Relaxed structures from a DFT study of these cases:
- Cu in place of one Co atom 0.1 Å below the Co/Si-terminated CoSi(100) surface
- Cu in place of one Co atom 0.9 Å below the Co/Si-terminated CoSi(100) surface
- Cu in place of one Co atom 3.0 Å below the Co/Si-terminated CoSi(100) surface
- Cu in place of one Co atom 4.3 Å below the Co/Si-terminated CoSi(100) surface

They can include metastable forms, forms that only their symmetry keeps from distorting, and reference structures, such as a clean host or a free molecule. Many lattices were held, and may come from another functional. Learned potentials proposed many of the starting structures, and made any amorphous part.

A slab (39 Co, 1 Cu and 40 Si atoms), relaxed in rev-vdW-DF2 with the first 24 atoms held:
80
Lattice="8.833 0 0 0 8.833 0 0 0 23.3" pbc="T T F"
Co 3.776 1.568 5.5
Co 8.193 1.568 5.5
Co 3.776 5.985 5.5
Co 8.193 5.985 5.5
Si 2.903 3.722 5.555
Si 7.319 3.722 5.555
Si 2.903 8.139 5.555
Si 7.319 8.139 5.555
Si 1.514 1.514 6.374
Si 5.93 1.514 6.374
Co 0.64 3.776 6.428
Co 5.056 3.776 6.428
Si 1.514 5.93 6.374
Si 5.93 5.93 6.374
Co 0.64 8.193 6.428
Co 5.056 8.193 6.428
Co 2.848 2.848 7.708
Co 7.265 2.848 7.708
Co 2.848 7.265 7.708
Co 7.265 7.265 7.708
Si 3.722 0.695 7.763
Si 8.139 0.695 7.763
Si 3.722 5.111 7.763
Si 8.139 5.111 7.763
Co 1.576 0.63 8.63
Co 5.992 0.631 8.633
Si 0.687 2.892 8.561
Si 5.105 2.892 8.565
Co 5.992 5.05 8.633
Co 1.575 5.05 8.63
Si 0.687 7.307 8.566
Si 5.104 7.309 8.566
Co 3.777 1.554 9.922
Co 8.193 1.553 9.921
Co 3.776 5.972 9.923
Co 8.193 5.971 9.927
Si 2.908 3.712 9.967
Si 7.317 3.711 9.971
Si 2.903 8.124 9.974
Si 7.318 8.124 9.976
Si 1.518 1.501 10.774
Si 5.931 1.504 10.787
Co 0.644 3.766 10.813
Co 5.059 3.761 10.828
Si 1.513 5.92 10.787
Si 5.93 5.924 10.788
Co 0.641 8.173 10.831
Co 5.057 8.177 10.834
Co 2.851 2.845 12.117
Co 7.258 2.842 12.121
Co 2.834 7.25 12.127
Co 7.263 7.254 12.131
Si 3.726 0.672 12.192
Si 8.134 0.665 12.198
Si 3.725 5.095 12.191
Si 8.145 5.086 12.21
Si 0.691 2.861 12.928
Co 1.571 0.647 12.999
Co 5.991 0.654 13.024
Si 5.113 2.896 12.999
Co 1.569 5.023 13.042
Co 5.981 5.077 13.014
Si 0.688 7.3 12.999
Si 5.113 7.314 13.006
Co 3.727 1.572 14.313
Co 8.193 1.616 14.312
Co 3.725 5.991 14.32
Co 8.172 5.96 14.346
Si 2.926 3.74 14.503
Si 7.25 3.735 14.503
Si 2.903 8.173 14.537
Si 7.307 8.157 14.544
Co 5.089 3.783 15.125
Co 0.664 8.216 15.1
Co 5.103 8.205 15.116
Si 1.514 1.521 15.184
Si 5.897 1.586 15.192
Cu 0.63 3.836 15.229
Si 5.893 6 15.19
Si 1.523 6.101 15.193

A slab (39 Co, 1 Cu and 40 Si atoms), relaxed in rev-vdW-DF2 with the first 24 atoms held:
80
Lattice="8.833 0 0 0 8.833 0 0 0 23.3" pbc="T T F"
Co 3.776 1.568 5.5
Co 8.193 1.568 5.5
Co 3.776 5.985 5.5
Co 8.193 5.985 5.5
Si 2.903 3.722 5.555
Si 7.319 3.722 5.555
Si 2.903 8.139 5.555
Si 7.319 8.139 5.555
Si 1.514 1.514 6.374
Si 5.93 1.514 6.374
Co 0.64 3.776 6.428
Co 5.056 3.776 6.428
Si 1.514 5.93 6.374
Si 5.93 5.93 6.374
Co 0.64 8.193 6.428
Co 5.056 8.193 6.428
Co 2.848 2.848 7.708
Co 7.265 2.848 7.708
Co 2.848 7.265 7.708
Co 7.265 7.265 7.708
Si 3.722 0.695 7.763
Si 8.139 0.695 7.763
Si 3.722 5.111 7.763
Si 8.139 5.111 7.763
Co 1.575 0.632 8.636
Co 5.992 0.632 8.627
Si 0.69 2.892 8.568
Si 5.103 2.894 8.563
Co 1.575 5.049 8.633
Co 5.991 5.049 8.629
Si 0.69 7.31 8.565
Si 5.103 7.307 8.564
Co 3.771 1.557 9.916
Co 8.2 1.552 9.921
Co 3.77 5.972 9.925
Co 8.198 5.97 9.92
Si 2.895 3.708 9.979
Si 7.322 3.71 9.968
Si 2.902 8.127 9.978
Si 7.323 8.125 9.969
Si 1.513 1.504 10.806
Si 5.93 1.508 10.771
Co 0.643 3.756 10.836
Co 5.051 3.763 10.827
Si 1.515 5.922 10.793
Si 5.928 5.92 10.781
Co 0.648 8.179 10.838
Co 5.064 8.175 10.819
Co 2.866 2.825 12.139
Co 7.258 2.834 12.106
Co 2.84 7.266 12.138
Co 7.256 7.253 12.116
Si 3.73 0.677 12.181
Si 8.142 0.664 12.182
Si 3.723 5.087 12.203
Si 8.14 5.085 12.189
Co 5.972 0.663 12.996
Si 0.715 2.881 13.017
Si 5.107 2.876 12.986
Co 1.568 5.058 13.014
Co 5.985 5.063 13.001
Si 0.688 7.31 13.006
Si 5.104 7.32 12.991
Co 1.602 0.655 13.094
Co 8.112 1.562 14.274
Co 3.734 5.985 14.322
Co 8.126 5.976 14.307
Cu 3.667 1.541 14.519
Si 7.288 3.737 14.511
Si 7.27 8.141 14.509
Si 2.85 3.824 14.586
Si 2.835 8.069 14.611
Co 0.644 3.757 15.134
Co 5.059 3.756 15.074
Co 0.622 8.181 15.127
Co 5.065 8.212 15.096
Si 5.956 1.588 15.182
Si 1.428 5.975 15.204
Si 5.884 5.998 15.158
Si 1.276 1.552 15.312

A slab (39 Co, 1 Cu and 40 Si atoms), relaxed in rev-vdW-DF2 with the first 24 atoms held:
80
Lattice="8.833 0 0 0 8.833 0 0 0 23.3" pbc="T T F"
Co 3.776 1.568 5.5
Co 8.193 1.568 5.5
Co 3.776 5.985 5.5
Co 8.193 5.985 5.5
Si 2.903 3.722 5.555
Si 7.319 3.722 5.555
Si 2.903 8.139 5.555
Si 7.319 8.139 5.555
Si 1.514 1.514 6.374
Si 5.93 1.514 6.374
Co 0.64 3.776 6.428
Co 5.056 3.776 6.428
Si 1.514 5.93 6.374
Si 5.93 5.93 6.374
Co 0.64 8.193 6.428
Co 5.056 8.193 6.428
Co 2.848 2.848 7.708
Co 7.265 2.848 7.708
Co 2.848 7.265 7.708
Co 7.265 7.265 7.708
Si 3.722 0.695 7.763
Si 8.139 0.695 7.763
Si 3.722 5.111 7.763
Si 8.139 5.111 7.763
Co 1.574 0.624 8.643
Co 5.983 0.639 8.629
Si 0.686 2.893 8.564
Si 5.103 2.893 8.566
Co 5.998 5.042 8.633
Co 1.57 5.051 8.64
Si 0.688 7.305 8.573
Si 5.104 7.306 8.562
Co 3.786 1.55 9.929
Co 8.198 1.555 9.928
Co 3.776 5.975 9.919
Si 7.32 8.132 9.922
Si 2.908 3.709 9.974
Si 7.318 3.703 9.979
Co 8.176 5.98 9.951
Si 2.91 8.129 9.974
Si 1.526 1.504 10.79
Si 5.937 1.494 10.801
Co 0.649 3.755 10.83
Co 5.058 3.755 10.84
Si 1.503 5.925 10.797
Si 5.922 5.912 10.784
Co 5.089 8.155 10.844
Co 0.607 8.178 10.88
Co 2.854 2.845 12.13
Co 7.255 2.847 12.145
Co 2.854 7.262 12.11
Si 3.751 0.686 12.195
Si 8.193 0.758 12.224
Si 8.157 5.033 12.216
Si 3.729 5.096 12.198
Cu 7.295 7.304 12.193
Co 6.036 0.626 13.032
Co 1.603 0.668 13.026
Si 0.722 2.905 13.026
Si 5.122 2.907 13.02
Co 1.584 5.075 13.028
Co 5.996 5.096 13.001
Si 5.05 7.322 13.03
Si 0.79 7.332 13.068
Co 3.751 1.577 14.316
Co 3.725 5.986 14.332
Co 8.172 6.031 14.301
Co 8.155 1.594 14.353
Si 2.908 3.743 14.556
Si 7.322 3.774 14.569
Si 2.907 8.173 14.592
Si 7.323 8.205 14.715
Co 0.695 3.801 15.127
Co 5.114 3.798 15.126
Co 0.705 8.231 15.147
Co 5.104 8.208 15.137
Si 1.498 1.604 15.202
Si 5.9 1.594 15.197
Si 1.485 6.009 15.218
Si 5.905 6.017 15.175

A slab (39 Co, 1 Cu and 40 Si atoms), relaxed in rev-vdW-DF2 with the first 24 atoms held:
80
Lattice="8.833 0 0 0 8.833 0 0 0 23.3" pbc="T T F"
Co 3.776 1.568 5.5
Co 8.193 1.568 5.5
Co 3.776 5.985 5.5
Co 8.193 5.985 5.5
Si 2.903 3.722 5.555
Si 7.319 3.722 5.555
Si 2.903 8.139 5.555
Si 7.319 8.139 5.555
Si 1.514 1.514 6.374
Si 5.93 1.514 6.374
Co 0.64 3.776 6.428
Co 5.056 3.776 6.428
Si 1.514 5.93 6.374
Si 5.93 5.93 6.374
Co 0.64 8.193 6.428
Co 5.056 8.193 6.428
Co 2.848 2.848 7.708
Co 7.265 2.848 7.708
Co 2.848 7.265 7.708
Co 7.265 7.265 7.708
Si 3.722 0.695 7.763
Si 8.139 0.695 7.763
Si 3.722 5.111 7.763
Si 8.139 5.111 7.763
Si 5.104 7.274 8.5
Co 1.564 0.644 8.634
Si 0.687 2.897 8.568
Si 5.096 2.88 8.561
Co 5.987 5.035 8.628
Co 1.586 5.053 8.644
Si 0.692 7.302 8.56
Co 5.988 0.599 8.675
Co 3.781 1.529 9.948
Co 8.193 1.557 9.932
Co 3.815 6.015 9.933
Co 8.205 5.958 9.932
Si 7.396 8.124 9.943
Si 2.899 3.708 9.976
Si 7.331 3.707 9.972
Si 2.837 8.13 9.972
Si 1.505 1.511 10.806
Si 5.936 1.576 10.798
Co 0.644 3.764 10.839
Co 5.038 3.76 10.833
Si 5.969 5.845 10.793
Si 1.525 5.92 10.806
Cu 5.074 8.163 10.826
Co 0.645 8.175 10.858
Co 2.832 2.854 12.133
Co 7.256 2.86 12.148
Co 2.863 7.285 12.134
Co 7.212 7.263 12.096
Si 3.701 0.7 12.233
Si 8.122 0.677 12.208
Si 3.726 5.111 12.211
Si 8.145 5.098 12.214
Co 1.559 0.658 13.038
Co 5.958 0.65 13.008
Si 0.689 2.908 13.017
Si 5.096 2.911 13.02
Co 1.572 5.081 13.028
Co 5.983 5.078 13.037
Si 0.694 7.32 13.021
Si 5.107 7.313 13.095
Co 3.72 1.586 14.341
Co 8.134 1.579 14.322
Co 3.71 5.991 14.344
Co 8.131 6.007 14.319
Si 2.885 3.75 14.557
Si 7.302 3.751 14.555
Si 2.889 8.173 14.574
Si 7.302 8.176 14.553
Co 0.669 3.803 15.125
Co 5.089 3.801 15.132
Co 0.671 8.217 15.129
Si 1.46 1.6 15.196
Si 5.886 1.604 15.191
Si 1.456 6.018 15.195
Si 5.882 6.008 15.219
Co 5.097 8.224 15.165
